Relaxed structures from a DFT study of interstitial O near the interface of amorphous Al2O3 on bixbyite In2O3(001)

They can include metastable forms and reference structures, such as a clean host or a free molecule. Learned potentials proposed many of the starting structures, and made any amorphous part.

A periodic cell (Al44In48O139, charge -2), relaxed in r2SCAN:
231
Lattice="10.1571 0 0 0 10.1571 0 0 0 26.5713" pbc="T T T"
O 1.595 1.294 0.062
O 6.552 4.112 0.051
O 8.781 6.294 0.077
O 3.834 9.646 0.226
O 2.049 4.699 0.446
In 2.719 7.952 0.901
In 7.921 2.693 1.024
In 0.219 9.914 1.025
In 5.297 0.649 1.103
In 0.069 4.934 1.111
In 7.598 7.807 1.111
In 2.709 2.809 1.202
In 5.318 5.467 1.23
O 9.297 1.258 2.116
O 6.26 9.143 2.09
O 4.209 4.079 2.232
O 1.105 6.456 2.196
O 3.966 6.863 2.293
O 1.709 9.223 2.435
O 3.684 1.371 2.523
O 6.495 1.786 2.546
O 8.706 4.118 2.482
O 6.764 6.375 2.513
O 9.035 8.71 2.485
O 1.372 3.62 2.705
In 7.783 0.159 3.281
In 2.612 5.29 3.253
In 0.446 7.812 3.634
In 5.494 7.8 3.624
In 4.916 2.696 3.72
In 9.951 2.677 3.665
In 2.661 0.192 3.966
In 7.769 5.244 4.029
O 1.325 1.712 4.839
O 6.426 3.689 4.819
O 9.082 6.826 4.804
O 3.989 8.744 4.758
O 6.767 9.214 4.838
O 8.708 1.278 4.872
O 3.635 4.162 4.887
O 1.722 6.37 4.892
O 6.289 6.457 5.222
O 1.236 9.127 5.22
O 4.089 1.358 5.269
O 9.184 4.048 5.256
In 0.131 0.504 6.21
In 2.666 2.729 6.197
In 7.759 2.707 6.217
In 5.193 4.91 6.212
In 0.144 5.602 6.2
In 2.654 7.788 6.201
In 7.729 7.79 6.188
In 5.209 9.976 6.192
O 6.32 1.367 7.18
O 1.245 4.059 7.202
O 4.082 6.446 7.2
O 9.162 9.125 7.179
O 3.626 9.211 7.546
O 1.706 1.292 7.581
O 9.096 1.732 7.641
O 6.773 4.131 7.551
O 8.71 6.369 7.551
O 6.391 8.755 7.618
O 4.003 3.67 7.669
O 1.32 6.827 7.655
In 7.738 0.166 8.397
In 2.662 5.249 8.428
In 4.846 7.796 8.746
In 0.487 2.703 8.753
In 5.551 2.705 8.767
In 9.927 7.785 8.759
In 2.657 0.164 9.102
In 7.752 5.245 9.083
O 6.399 6.829 9.838
O 6.773 1.274 9.937
O 4.001 1.726 9.925
O 9.098 3.655 9.86
O 1.31 8.755 9.898
O 8.702 9.21 9.945
O 1.699 4.123 9.979
O 3.615 6.384 9.966
O 6.356 4.061 10.3
O 9.174 6.428 10.331
O 4.075 9.149 10.322
O 1.228 1.354 10.358
In 5.183 0.523 11.334
In 2.661 2.667 11.342
In 7.773 2.695 11.28
In 0.119 4.867 11.3
In 5.233 5.603 11.279
In 2.667 7.819 11.312
In 7.712 7.785 11.291
In 0.104 9.982 11.326
O 4.118 4.028 12.148
O 1.213 6.421 12.335
O 6.268 9.121 12.261
O 9.156 1.347 12.389
O 6.406 1.802 12.623
O 8.742 4.102 12.628
O 6.787 6.352 12.607
O 1.333 3.628 12.741
O 4.018 6.867 12.69
O 9.084 8.742 12.661
O 1.671 9.177 12.682
O 3.6 1.284 12.837
In 2.707 5.259 13.37
In 7.651 0.091 13.481
In 4.897 2.724 13.85
In 0.393 7.715 13.835
In 9.991 2.695 13.934
In 5.505 7.721 13.965
In 7.864 5.291 14.147
In 2.56 0.047 14.318
O 3.752 4.2 14.785
O 8.916 6.943 14.896
O 6.987 8.893 14.942
O 6.675 3.573 15.014
O 4.161 9.022 15.027
O 5.808 1.19 15.141
O 1.052 1.383 15.109
O 8.671 1.097 15.204
O 2.13 6.29 15.224
O 9.318 4.126 15.326
O 6.108 6.134 15.274
O 1.105 8.887 15.461
Al 7.236 2.015 15.718
Al 7.986 7.983 16.034
Al 4.803 0.121 16.109
Al 10.136 0.127 16.149
O 3.359 1.157 16.258
Al 6.079 4.72 16.283
Al 3.039 4.907 16.268
O 1.572 3.853 16.402
Al 1.692 7.274 16.686
Al 1.91 2.068 16.756
Al 10.156 4.727 16.752
O 9.14 9.002 16.962
O 4.631 4.099 17.081
O 0.137 6.463 17.213
O 7.185 2.136 17.436
O 7.506 4.826 17.369
O 7.116 7.493 17.486
O 0.651 1.025 17.572
O 2.883 6.114 17.614
O 5.642 9.901 17.596
O 1.476 8.464 18.037
O 9.76 3.886 18.33
O 2.451 2.793 18.448
Al 9.883 8.022 18.395
Al 4.156 3.242 18.535
Al 7.988 3.36 18.531
Al 7.535 6.128 18.6
Al 5.943 8.339 18.645
Al 6.527 0.925 18.681
O 4.185 8.009 18.923
Al 0.814 0.645 19.347
O 5.018 1.889 19.336
Al 1.085 3.552 19.37
Al 3.441 6.273 19.372
Al 2.64 8.711 19.357
O 8.951 6.83 19.537
O 4.277 4.614 19.625
O 6.263 6.78 19.602
O 9.781 9.452 19.64
O 6.906 9.568 19.635
O 2.562 0.276 19.664
O 7.724 1.894 19.736
O 7.027 4.305 19.716
O 0.314 2.147 20.152
O 1.881 4.799 20.302
O 2.128 7.278 20.259
Al 8.324 9.625 20.712
Al 4.013 1.003 20.782
Al 5.94 5.492 20.768
Al 6.541 2.735 20.876
O 4.314 6.359 21.216
Al 3.68 4.185 21.352
Al 8.678 6.65 21.365
O 5.692 1.288 21.637
Al 9.347 2.268 21.577
O 3.143 2.427 21.591
Al 1.717 6.132 21.647
O 5.456 3.992 21.744
O 3.838 9.543 21.744
O 8.002 8.255 21.839
O 7.306 5.73 21.933
O 8.928 0.575 21.963
O 7.855 3.069 22.018
O 10.139 5.984 22.13
O 1.317 0.317 22.233
Al 3.998 7.812 22.238
O 0.252 3.281 22.539
O 2.61 4.72 22.679
O 2.411 7.347 22.852
Al 1.952 3.041 23.016
Al 2.808 0.222 23.126
Al 7.049 4.23 23.135
Al 10.118 10.152 23.232
Al 5.863 1.124 23.396
Al 7.02 8.194 23.39
O 5.274 7.665 23.503
Al 10.114 4.855 23.651
O 7.026 9.946 23.932
O 4.334 0.704 24.035
O 0.02 8.573 23.962
O 6.232 2.708 24.092
O 2.133 1.743 24.217
O 8.49 4.618 24.257
O 6.114 5.252 24.283
O 7.955 7.252 24.513
Al 1.723 7.866 24.457
O 1.212 3.884 24.645
O 2.454 9.441 24.567
O 9.563 1.051 24.672
O 0.714 6.252 24.762
Al 4.844 6.392 24.869
Al 8.038 0.309 25.318
O 4.032 4.685 25.305
Al 0.611 2.276 25.397
Al 5.306 3.429 25.423
Al 2.281 5.21 25.366
Al 7.495 5.684 25.382
O 3.128 6.924 25.441
Al 9.539 7.628 25.393
Al 3.198 0.667 25.536
O 4.266 2.152 26.329
O 5.987 6.771 26.3
O 8.641 9.098 26.288
O 0.902 8.233 26.407
O 7.04 1.149 26.458
O 9.69 3.165 26.562

A periodic cell (Al44In48O139), relaxed in r2SCAN:
231
Lattice="10.1571 0 0 0 10.1571 0 0 0 26.5713" pbc="T T T"
O 6.49 3.943 0.198
O 1.941 4.589 0.208
O 3.997 9.301 0.307
O 1.179 1.5 0.422
In 2.626 7.72 0.931
In 0.071 4.97 1.056
In 7.566 7.706 1.135
In 0.12 9.766 1.119
In 7.839 2.668 1.191
In 2.756 2.878 1.174
In 5.283 5.391 1.17
In 5.25 0.521 1.301
O 9.226 1.212 2.142
O 1.157 6.432 2.159
O 6.305 9.06 2.156
O 4.195 4.024 2.26
O 3.967 6.759 2.296
O 1.692 9.154 2.382
O 3.628 1.329 2.525
O 8.743 4.129 2.512
O 6.735 6.29 2.501
O 9.03 8.608 2.49
O 1.359 3.635 2.649
O 6.456 1.702 2.67
In 2.625 5.234 3.32
In 7.788 0.099 3.365
In 9.97 2.676 3.682
In 0.458 7.741 3.671
In 5.483 7.717 3.653
In 4.884 2.663 3.778
In 2.633 0.152 3.97
In 7.763 5.213 4.055
O 3.976 8.709 4.736
O 1.329 1.702 4.832
O 6.419 3.667 4.839
O 9.079 6.797 4.815
O 8.726 1.261 4.892
O 3.629 4.133 4.918
O 1.711 6.346 4.893
O 6.756 9.166 4.87
O 6.295 6.427 5.235
O 1.23 9.109 5.199
O 4.065 1.319 5.279
O 9.19 4.024 5.274
In 0.135 0.494 6.227
In 2.665 2.7 6.232
In 7.762 2.691 6.237
In 5.202 4.89 6.245
In 0.135 5.577 6.233
In 2.656 7.774 6.214
In 7.731 7.767 6.218
In 5.207 9.957 6.204
O 6.315 1.357 7.182
O 1.253 4.046 7.217
O 4.086 6.439 7.2
O 9.167 9.114 7.177
O 3.624 9.203 7.54
O 1.7 1.277 7.585
O 6.786 4.126 7.568
O 8.716 6.361 7.564
O 6.394 8.748 7.631
O 9.101 1.726 7.658
O 4.008 3.66 7.681
O 1.323 6.817 7.652
In 7.737 0.165 8.403
In 2.672 5.246 8.438
In 0.487 2.704 8.77
In 5.564 2.708 8.779
In 4.851 7.794 8.754
In 9.939 7.79 8.763
In 2.671 0.172 9.105
In 7.758 5.253 9.1
O 6.409 6.836 9.844
O 6.788 1.291 9.942
O 4.007 1.742 9.933
O 9.113 3.679 9.875
O 1.321 8.767 9.886
O 8.715 9.223 9.94
O 1.707 4.136 9.992
O 3.626 6.388 9.97
O 6.361 4.074 10.315
O 9.188 6.446 10.338
O 4.084 9.162 10.314
O 1.248 1.374 10.36
In 5.191 0.544 11.322
In 2.673 2.695 11.348
In 7.789 2.726 11.278
In 0.14 4.895 11.307
In 5.25 5.625 11.288
In 2.678 7.834 11.299
In 7.724 7.804 11.284
In 0.115 10.007 11.303
O 4.132 4.055 12.172
O 6.28 9.15 12.23
O 1.236 6.446 12.34
O 9.184 1.39 12.376
O 6.422 1.833 12.622
O 6.806 6.382 12.618
O 9.096 8.78 12.649
O 8.761 4.135 12.655
O 4.028 6.898 12.688
O 1.684 9.211 12.656
O 3.623 1.332 12.848
O 1.367 3.67 12.768
In 7.676 0.156 13.418
In 2.736 5.292 13.389
In 4.935 2.779 13.834
In 0.411 7.758 13.803
In 9.993 2.755 13.93
In 5.511 7.771 13.933
In 7.892 5.338 14.166
In 2.553 0.1 14.274
O 3.894 4.33 14.823
O 8.94 7.003 14.897
O 6.98 8.991 14.87
O 4.157 9.09 15.005
O 1.077 1.458 15.1
O 6.74 3.605 15.061
O 8.691 1.151 15.19
O 5.809 1.295 15.174
O 2.126 6.322 15.234
O 6.124 6.186 15.268
O 9.376 4.192 15.372
O 1.113 8.949 15.428
Al 7.268 2.037 15.772
Al 8.001 8.107 15.93
Al 4.776 0.211 16.062
Al 10.145 0.21 16.095
Al 6.018 4.749 16.233
O 3.351 1.223 16.303
Al 3.108 4.989 16.289
O 1.656 3.931 16.446
Al 1.736 7.367 16.653
Al 1.916 2.14 16.759
Al 0.099 4.811 16.757
O 9.134 9.088 16.91
O 4.65 4.104 17.151
O 0.2 6.54 17.242
O 7.051 7.646 17.334
O 7.479 4.892 17.36
O 0.611 1.126 17.54
O 7.347 2.111 17.535
O 5.66 9.998 17.507
O 3.058 6.262 17.577
O 1.453 8.592 17.969
Al 9.857 8.133 18.321
Al 8.034 3.516 18.409
O 9.806 3.991 18.375
Al 7.466 6.322 18.369
O 2.429 2.82 18.52
Al 5.882 8.445 18.459
Al 4.155 3.23 18.589
Al 6.553 0.877 18.69
O 4.201 8.231 18.922
O 5.947 6.497 19.209
Al 0.739 0.712 19.272
Al 3.819 6.423 19.285
Al 2.593 8.763 19.281
O 5.018 1.829 19.359
O 8.776 6.971 19.401
Al 1.104 3.586 19.475
O 6.849 9.435 19.552
O 9.747 9.515 19.615
O 6.918 3.934 19.691
O 4.208 4.578 19.711
O 2.436 0.288 19.756
O 7.728 1.467 20.009
O 2.192 7.239 20.057
O 0.281 2.175 20.198
O 1.831 4.704 20.641
Al 5.898 5.291 20.597
Al 3.956 1.002 20.743
Al 8.238 9.871 20.651
Al 6.517 2.578 20.891
O 4.398 6.366 21.173
Al 8.499 6.829 21.208
Al 1.548 6.315 21.391
O 3.104 2.397 21.534
Al 3.626 4.187 21.502
Al 9.329 2.286 21.632
O 5.589 1.205 21.693
O 7.256 5.727 21.674
O 3.75 9.471 21.711
O 5.452 3.923 21.774
O 7.866 8.411 21.774
O 9.998 6.168 21.902
O 9.168 0.551 22.038
O 7.798 2.985 22.073
Al 4.009 7.718 22.219
O 0.236 3.389 22.57
O 2.355 7.256 22.689
O 1.49 0.936 22.983
Al 1.913 2.792 22.969
Al 6.917 4.215 23.076
O 2.851 4.407 23.104
Al 2.944 10.138 23.126
Al 9.956 4.987 23.326
Al 6.943 8.302 23.332
Al 10.146 0.095 23.446
Al 5.769 1.18 23.433
O 5.239 7.733 23.504
O 0.15 8.585 23.949
O 4.15 0.881 24.048
O 6.901 10.013 23.984
O 8.43 4.702 24.089
O 6.184 2.709 24.165
O 6.117 5.368 24.155
O 0.872 5.846 24.45
O 7.979 7.388 24.398
Al 1.77 7.588 24.434
O 2.721 9.126 24.488
O 1.632 3.036 24.736
O 9.403 1.094 24.782
Al 4.864 6.34 24.891
Al 2.429 4.799 25.041
Al 7.517 5.812 25.213
O 3.149 6.676 25.277
Al 7.886 0.342 25.403
Al 9.48 7.766 25.382
Al 3.442 0.25 25.632
Al 0.293 2.331 25.599
Al 5.329 3.158 25.647
O 4.218 4.535 25.595
O 1.659 0.506 25.97
O 6.066 6.726 26.262
O 0.917 7.962 26.271
O 8.631 9.139 26.31
O 4.202 1.873 26.411
O 6.894 1.147 26.545
O 9.409 3.348 26.513
O 8.792 6.347 26.512

A periodic cell (Al44In48O139), relaxed in r2SCAN:
231
Lattice="10.1571 0 0 0 10.1571 0 0 0 26.5713" pbc="T T T"
O 6.356 3.973 0.195
O 1.9 4.476 0.24
O 3.844 9.506 0.349
O 1.177 1.433 0.426
In 2.645 7.817 0.97
In 0.039 4.958 1.128
In 7.556 7.766 1.106
In 0.084 9.78 1.144
In 7.794 2.694 1.153
In 5.249 0.591 1.286
In 2.728 2.841 1.275
In 5.332 5.462 1.272
O 9.221 1.249 2.148
O 1.166 6.455 2.139
O 6.271 9.102 2.14
O 4.17 4.079 2.271
O 3.976 6.821 2.33
O 8.687 4.136 2.519
O 6.772 6.36 2.531
O 9.003 8.636 2.509
O 1.671 9.181 2.45
O 3.629 1.362 2.568
O 6.446 1.749 2.668
O 1.326 3.672 2.696
In 2.622 5.273 3.339
In 7.769 0.133 3.362
In 9.935 2.683 3.701
In 0.448 7.765 3.679
In 5.491 7.773 3.679
In 4.88 2.697 3.801
In 2.624 0.167 4.011
In 7.757 5.239 4.081
O 1.313 1.717 4.842
O 9.077 6.816 4.824
O 3.97 8.735 4.765
O 8.705 1.275 4.904
O 6.411 3.693 4.852
O 3.619 4.156 4.93
O 1.697 6.372 4.896
O 6.75 9.195 4.876
O 6.286 6.45 5.247
O 1.217 9.119 5.236
O 4.06 1.343 5.298
O 9.176 4.04 5.283
In 0.122 0.505 6.242
In 2.652 2.715 6.243
In 0.127 5.59 6.243
In 2.644 7.79 6.234
In 7.725 7.785 6.23
In 5.195 9.975 6.227
In 7.75 2.705 6.254
In 5.193 4.91 6.262
O 6.308 1.369 7.194
O 1.24 4.055 7.219
O 4.072 6.451 7.207
O 9.155 9.123 7.189
O 1.693 1.285 7.592
O 6.773 4.136 7.574
O 8.704 6.367 7.566
O 6.384 8.758 7.638
O 3.617 9.213 7.555
O 9.09 1.732 7.665
O 4 3.671 7.687
O 1.312 6.821 7.66
In 7.729 0.17 8.417
In 2.66 5.249 8.446
In 0.481 2.704 8.778
In 5.549 2.711 8.79
In 4.844 7.797 8.764
In 9.928 7.792 8.773
In 2.659 0.171 9.116
In 7.752 5.252 9.106
O 6.401 6.832 9.843
O 3.999 1.732 9.93
O 9.099 3.67 9.871
O 1.313 8.762 9.89
O 8.705 9.219 9.947
O 6.773 1.285 9.951
O 1.7 4.127 9.989
O 3.619 6.385 9.969
O 6.357 4.067 10.314
O 9.179 6.44 10.339
O 4.076 9.155 10.323
O 1.237 1.366 10.366
In 5.183 0.533 11.334
In 7.775 2.712 11.284
In 0.127 4.881 11.303
In 5.239 5.611 11.285
In 2.671 7.823 11.302
In 7.715 7.798 11.289
In 0.108 9.997 11.315
In 2.67 2.68 11.351
O 4.132 4.031 12.158
O 6.273 9.135 12.242
O 1.227 6.43 12.325
O 9.165 1.37 12.375
O 6.415 1.817 12.639
O 8.747 4.117 12.637
O 6.796 6.365 12.608
O 1.348 3.65 12.748
O 4.024 6.878 12.682
O 9.088 8.768 12.652
O 1.678 9.19 12.659
O 3.626 1.3 12.84
In 7.662 0.132 13.442
In 2.727 5.268 13.362
In 0.4 7.732 13.796
In 4.923 2.735 13.863
In 9.989 2.724 13.915
In 5.516 7.741 13.933
In 7.873 5.311 14.147
In 2.58 0.053 14.277
O 3.82 4.25 14.79
O 8.923 6.977 14.873
O 6.982 8.954 14.897
O 4.168 9.027 15.007
O 1.077 1.405 15.05
O 6.723 3.575 15.083
O 8.693 1.124 15.195
O 5.825 1.232 15.197
O 2.128 6.287 15.213
O 9.343 4.163 15.332
O 6.115 6.154 15.258
O 1.122 8.895 15.43
Al 7.269 2.007 15.779
Al 8.01 8.067 15.955
Al 4.804 0.124 16.086
Al 10.151 0.163 16.07
O 3.368 1.161 16.233
Al 6.051 4.749 16.259
Al 3.066 4.931 16.257
O 1.613 3.869 16.391
Al 1.699 7.319 16.634
Al 1.937 2.086 16.692
Al 0.073 4.779 16.706
O 9.159 9.052 16.915
O 4.646 4.094 17.092
O 0.142 6.511 17.189
O 7.479 4.878 17.393
O 7.095 7.593 17.376
O 0.658 1.065 17.487
O 7.331 2.062 17.546
O 2.881 6.133 17.595
O 5.607 9.891 17.584
O 1.496 8.512 17.997
O 9.784 3.937 18.294
Al 9.903 8.098 18.347
O 2.482 2.765 18.428
Al 8.027 3.474 18.403
Al 7.62 6.308 18.423
Al 4.193 3.2 18.526
Al 5.89 8.291 18.585
Al 6.56 0.813 18.7
O 4.177 7.977 18.959
Al 0.794 0.661 19.21
O 5.059 1.827 19.344
Al 1.115 3.558 19.321
Al 2.639 8.704 19.324
Al 3.364 6.199 19.362
O 6.252 6.606 19.43
O 8.947 6.916 19.462
O 4.319 4.559 19.629
O 6.859 9.42 19.599
O 9.777 9.501 19.585
O 2.502 0.262 19.708
O 6.976 3.921 19.724
O 7.788 1.47 20.029
O 0.327 2.135 20.076
O 1.906 4.88 20.176
O 2.117 7.316 20.255
Al 5.961 5.324 20.612
Al 3.962 1.015 20.706
Al 8.293 9.787 20.651
Al 6.49 2.579 20.89
O 4.306 6.253 21.196
Al 8.618 6.732 21.281
Al 9.208 2.232 21.412
Al 3.707 4.236 21.387
O 3.103 2.467 21.458
Al 1.666 6.152 21.581
O 5.56 1.215 21.675
O 3.76 9.493 21.711
O 5.455 3.937 21.779
O 7.329 5.654 21.761
O 7.94 8.339 21.783
O 9.211 0.524 21.982
O 10.096 6.085 22.033
O 7.736 2.882 22.119
Al 4.008 7.714 22.18
O 0.112 3.398 22.254
O 2.466 4.666 22.617
Al 1.756 2.899 22.704
O 2.422 7.303 22.812
O 1.518 1.05 22.994
Al 2.977 0.061 23.111
Al 7.002 4.215 23.092
Al 6.98 8.275 23.319
Al -0.001 0.174 23.425
Al 5.814 1.217 23.41
Al 10.101 4.852 23.451
O 5.262 7.687 23.461
O 4.176 0.988 24.023
O 0.191 8.684 23.973
O 6.906 10.005 23.955
O 8.508 4.66 24.145
O 6.213 2.724 24.188
O 6.176 5.342 24.217
O 1.215 3.518 24.436
O 8.017 7.379 24.405
Al 1.811 7.749 24.465
O 2.762 9.253 24.509
O 0.804 6.085 24.616
O 9.375 1.147 24.755
Al 4.854 6.332 24.864
O 4.04 4.552 25.186
Al 2.281 5.015 25.186
Al 7.579 5.811 25.218
Al 7.89 0.342 25.382
O 3.141 6.788 25.449
Al 9.545 7.749 25.363
Al 0.287 2.412 25.521
Al 5.233 3.279 25.543
Al 3.425 0.423 25.597
O 1.723 1.162 25.635
O 6.024 6.738 26.279
O 0.922 8.207 26.349
O 8.614 9.13 26.285
O 4.201 1.998 26.419
O 9.408 3.35 26.546
O 6.916 1.122 26.561
O 8.807 6.363 26.551

A periodic cell (Al44In48O139), relaxed in r2SCAN:
231
Lattice="10.1571 0 0 0 10.1571 0 0 0 26.5713" pbc="T T T"
O 6.487 3.943 0.2
O 1.939 4.589 0.21
O 3.996 9.301 0.308
O 1.177 1.5 0.424
In 2.625 7.719 0.931
In 0.069 4.969 1.058
In 7.564 7.706 1.137
In 0.12 9.765 1.12
In 7.837 2.668 1.192
In 2.754 2.878 1.176
In 5.282 5.39 1.173
In 5.248 0.521 1.303
O 9.224 1.211 2.143
O 1.156 6.432 2.161
O 6.303 9.06 2.157
O 4.194 4.024 2.261
O 3.965 6.759 2.298
O 1.691 9.153 2.384
O 3.626 1.329 2.527
O 8.742 4.129 2.513
O 6.734 6.29 2.503
O 9.029 8.607 2.491
O 6.455 1.701 2.671
O 1.357 3.635 2.651
In 2.624 5.234 3.322
In 7.786 0.098 3.367
In 9.968 2.675 3.683
In 0.456 7.741 3.672
In 5.481 7.717 3.655
In 4.883 2.663 3.78
In 2.631 0.151 3.972
In 7.761 5.213 4.057
O 3.974 8.709 4.738
O 1.328 1.701 4.833
O 6.417 3.667 4.84
O 9.077 6.796 4.817
O 8.724 1.26 4.893
O 3.627 4.133 4.92
O 1.71 6.346 4.895
O 6.755 9.166 4.872
O 6.293 6.426 5.236
O 1.228 9.108 5.201
O 4.063 1.318 5.281
O 9.188 4.023 5.276
In 0.133 0.493 6.229
In 2.663 2.7 6.233
In 7.76 2.691 6.239
In 5.2 4.89 6.246
In 0.133 5.576 6.234
In 2.654 7.774 6.216
In 7.729 7.767 6.22
In 5.205 9.957 6.206
O 6.313 1.357 7.184
O 1.252 4.046 7.219
O 4.084 6.438 7.202
O 9.165 9.114 7.179
O 3.623 9.202 7.542
O 1.698 1.277 7.586
O 6.784 4.125 7.569
O 8.714 6.361 7.565
O 6.393 8.747 7.633
O 9.099 1.726 7.66
O 4.007 3.66 7.682
O 1.322 6.817 7.654
In 7.735 0.164 8.405
In 2.67 5.246 8.44
In 0.485 2.704 8.771
In 5.562 2.708 8.781
In 4.849 7.793 8.755
In 9.938 7.79 8.765
In 2.669 0.172 9.107
In 7.756 5.253 9.101
O 6.408 6.836 9.845
O 6.786 1.29 9.944
O 4.005 1.742 9.934
O 9.111 3.678 9.877
O 1.32 8.766 9.888
O 8.713 9.222 9.941
O 1.705 4.135 9.993
O 3.624 6.388 9.972
O 6.359 4.074 10.317
O 9.186 6.445 10.34
O 4.082 9.162 10.316
O 1.246 1.373 10.361
In 5.189 0.544 11.324
In 2.671 2.695 11.349
In 7.787 2.725 11.28
In 0.138 4.895 11.309
In 5.248 5.625 11.289
In 2.676 7.833 11.3
In 7.723 7.804 11.286
In 0.113 10.006 11.305
O 4.13 4.054 12.173
O 6.278 9.149 12.232
O 1.234 6.446 12.341
O 9.182 1.389 12.377
O 6.42 1.832 12.624
O 6.804 6.381 12.619
O 8.759 4.135 12.656
O 4.027 6.898 12.69
O 9.094 8.779 12.65
O 1.683 9.211 12.658
O 3.621 1.332 12.85
O 1.365 3.669 12.77
In 7.674 0.155 13.42
In 2.733 5.292 13.391
In 4.933 2.779 13.836
In 0.409 7.758 13.805
In 9.991 2.755 13.932
In 5.509 7.771 13.935
In 7.89 5.337 14.167
In 2.552 0.099 14.276
O 3.891 4.329 14.825
O 8.938 7.003 14.899
O 6.978 8.99 14.872
O 4.155 9.089 15.007
O 1.076 1.458 15.101
O 6.737 3.605 15.063
O 8.689 1.151 15.192
O 5.807 1.295 15.176
O 2.124 6.321 15.236
O 6.122 6.185 15.27
O 9.374 4.192 15.374
O 1.111 8.949 15.429
Al 7.266 2.036 15.774
Al 8 8.107 15.931
Al 4.774 0.211 16.064
Al 10.144 0.21 16.096
Al 6.016 4.749 16.235
O 3.349 1.222 16.305
Al 3.106 4.989 16.29
O 1.654 3.93 16.448
Al 1.734 7.366 16.655
Al 1.914 2.14 16.76
Al 0.097 4.811 16.758
O 9.132 9.088 16.911
O 4.648 4.104 17.152
O 0.197 6.54 17.243
O 7.049 7.646 17.335
O 7.477 4.892 17.361
O 0.609 1.126 17.541
O 7.345 2.11 17.537
O 5.658 9.996 17.509
O 3.055 6.261 17.579
O 1.451 8.592 17.97
Al 9.856 8.133 18.323
Al 8.033 3.515 18.411
O 9.804 3.991 18.377
Al 7.465 6.322 18.37
O 2.427 2.82 18.522
Al 5.881 8.443 18.461
Al 4.153 3.23 18.591
Al 6.551 0.877 18.691
O 4.199 8.23 18.924
O 5.947 6.498 19.212
Al 0.737 0.713 19.273
Al 3.815 6.422 19.287
Al 2.591 8.763 19.282
O 5.016 1.829 19.36
O 8.775 6.971 19.403
Al 1.102 3.586 19.476
O 6.847 9.435 19.554
O 9.745 9.515 19.616
O 6.917 3.934 19.692
O 4.206 4.579 19.712
O 2.434 0.288 19.757
O 7.726 1.467 20.01
O 2.19 7.24 20.058
O 0.279 2.175 20.2
O 1.829 4.704 20.642
Al 5.896 5.292 20.598
Al 3.954 1.002 20.745
Al 8.236 9.871 20.653
Al 6.515 2.578 20.892
O 4.395 6.366 21.174
Al 8.498 6.829 21.21
Al 1.546 6.315 21.393
O 3.102 2.397 21.536
Al 3.625 4.188 21.503
Al 9.327 2.286 21.634
O 5.587 1.206 21.695
O 7.254 5.727 21.676
O 3.748 9.471 21.713
O 5.45 3.924 21.776
O 7.864 8.411 21.776
O 9.996 6.168 21.904
O 9.166 0.551 22.039
O 7.796 2.985 22.074
Al 4.007 7.718 22.221
O 0.234 3.389 22.571
O 2.353 7.256 22.691
O 1.488 0.936 22.984
Al 1.91 2.792 22.97
Al 6.915 4.216 23.078
O 2.849 4.407 23.106
Al 2.942 10.138 23.128
Al 9.954 4.987 23.328
Al 6.941 8.302 23.334
Al 10.144 0.095 23.447
Al 5.767 1.181 23.434
O 5.236 7.734 23.505
O 4.148 0.881 24.049
O 0.148 8.585 23.951
O 6.899 10.013 23.985
O 8.428 4.702 24.091
O 6.183 2.709 24.167
O 6.115 5.368 24.157
O 7.977 7.388 24.4
Al 1.768 7.588 24.436
O 0.87 5.846 24.452
O 2.719 9.126 24.49
O 1.63 3.036 24.738
O 9.401 1.093 24.784
Al 4.862 6.34 24.893
Al 2.427 4.798 25.042
Al 7.515 5.813 25.215
O 3.146 6.677 25.28
Al 7.884 0.341 25.404
Al 9.478 7.766 25.383
Al 3.44 0.25 25.634
Al 0.291 2.331 25.601
Al 5.327 3.158 25.649
O 4.215 4.535 25.595
O 1.657 0.507 25.973
O 6.064 6.726 26.264
O 0.914 7.963 26.273
O 8.628 9.139 26.312
O 4.2 1.873 26.413
O 6.892 1.147 26.546
O 9.407 3.348 26.514
O 8.79 6.346 26.514
